Relaxed crystal structures

Nb3VN4 (P-6m2), relaxed in r2SCAN:
{"group": "P-6m2", "cell": {"a": 5.807, "c": 2.824}, "sites": [["V", "1a", 0, 0, 0], ["Nb", "3j", 0.4994, 0.5006, 0], ["N", "1f", "2/3", "1/3", 0.5], ["N", "3k", 0.1617, 0.8383, 0.5]]}

TiMo3N4 (P-6m2), relaxed in r2SCAN:
{"group": "P-6m2", "cell": {"a": 5.725, "c": 2.795}, "sites": [["Ti", "1a", 0, 0, 0], ["Mo", "3j", 0.4999, 0.5001, 0], ["N", "1f", "2/3", "1/3", 0.5], ["N", "3k", 0.1653, 0.8347, 0.5]]}

TiMo3N4 (Fmm2), relaxed in r2SCAN:
{"group": "Fmm2", "cell": {"a": 5.721, "b": 5.591, "c": 9.904}, "sites": [["Ti", "4a", 0, 0, 0], ["Mo", "4a", 0, 0, 0.5005], ["Mo", "8d", 0.2498, 0, 0.2506], ["N", "8c", 0, 0.2496, 0.1661], ["N", "8b", 0.25, 0.25, 0.4183]]}

TiMo3N4 (Amm2), relaxed in r2SCAN:
{"group": "Amm2", "cell": {"a": 2.857, "b": 5.598, "c": 9.911}, "sites": [["Ti", "2a", 0, 0, 0], ["Mo", "2a", 0, 0, 0.4995], ["Mo", "2b", 0.5, 0, 0.2513], ["Mo", "2b", 0.5, 0, 0.7475], ["N", "4d", 0, 0.2458, 0.1648], ["N", "4e", 0.5, 0.2522, 0.4174]]}

TiMo3N4 (Fmm2), relaxed in r2SCAN:
{"group": "Fmm2", "cell": {"a": 5.722, "b": 11.183, "c": 9.908}, "sites": [["Ti", "8c", 0, 0.1241, 0], ["Mo", "8c", 0, 0.126, 0.5004], ["Mo", "16e", 0.2505, 0.125, 0.2508], ["N", "4a", 0, 0, 0.1654], ["N", "4a", 0, 0, 0.6672], ["N", "8d", 0.2526, 0, 0.4178], ["N", "8c", 0, 0.2507, 0.166], ["N", "8b", 0.25, 0.25, 0.4181]]}

TiMo3N4 (P63mc), relaxed in r2SCAN:
{"group": "P6_3mc", "cell": {"a": 5.746, "c": 5.566}, "sites": [["Ti", "2a", 0, 0, 0], ["Mo", "6c", 0.488, 0.512, 0.0013], ["N", "2b", "1/3", "2/3", 0.274], ["N", "6c", 0.8354, 0.1646, 0.2437]]}

TiMo3N4 (P-6m2), relaxed in HSE06:
{"group": "P-6m2", "cell": {"a": 5.689, "c": 2.772}, "sites": [["Ti", "1a", 0, 0, 0], ["Mo", "3j", 0.5, 0.5, 0], ["N", "1f", "2/3", "1/3", 0.5], ["N", "3k", 0.1654, 0.8346, 0.5]]}

TiMo3N4 (Fmm2), relaxed in r2SCAN:
{"group": "Fmm2", "cell": {"a": 5.722, "b": 16.776, "c": 9.91}, "sites": [["Ti", "4a", 0, 0, 0], ["Ti", "8c", 0, 0.1658, -0.0005], ["Mo", "4a", 0, 0, 0.5002], ["Mo", "8c", 0, 0.1677, 0.4999], ["Mo", "8d", 0.2509, 0, 0.2505], ["Mo", "16e", 0.2504, 0.1667, 0.2501], ["N", "8c", 0, 0.0837, 0.1653], ["N", "8c", 0, 0.0827, 0.6667], ["N", "16e", 0.2524, 0.0832, 0.4176], ["N", "8c", 0, 0.2507, 0.1655], ["N", "8b", 0.25, 0.25, 0.4176]]}
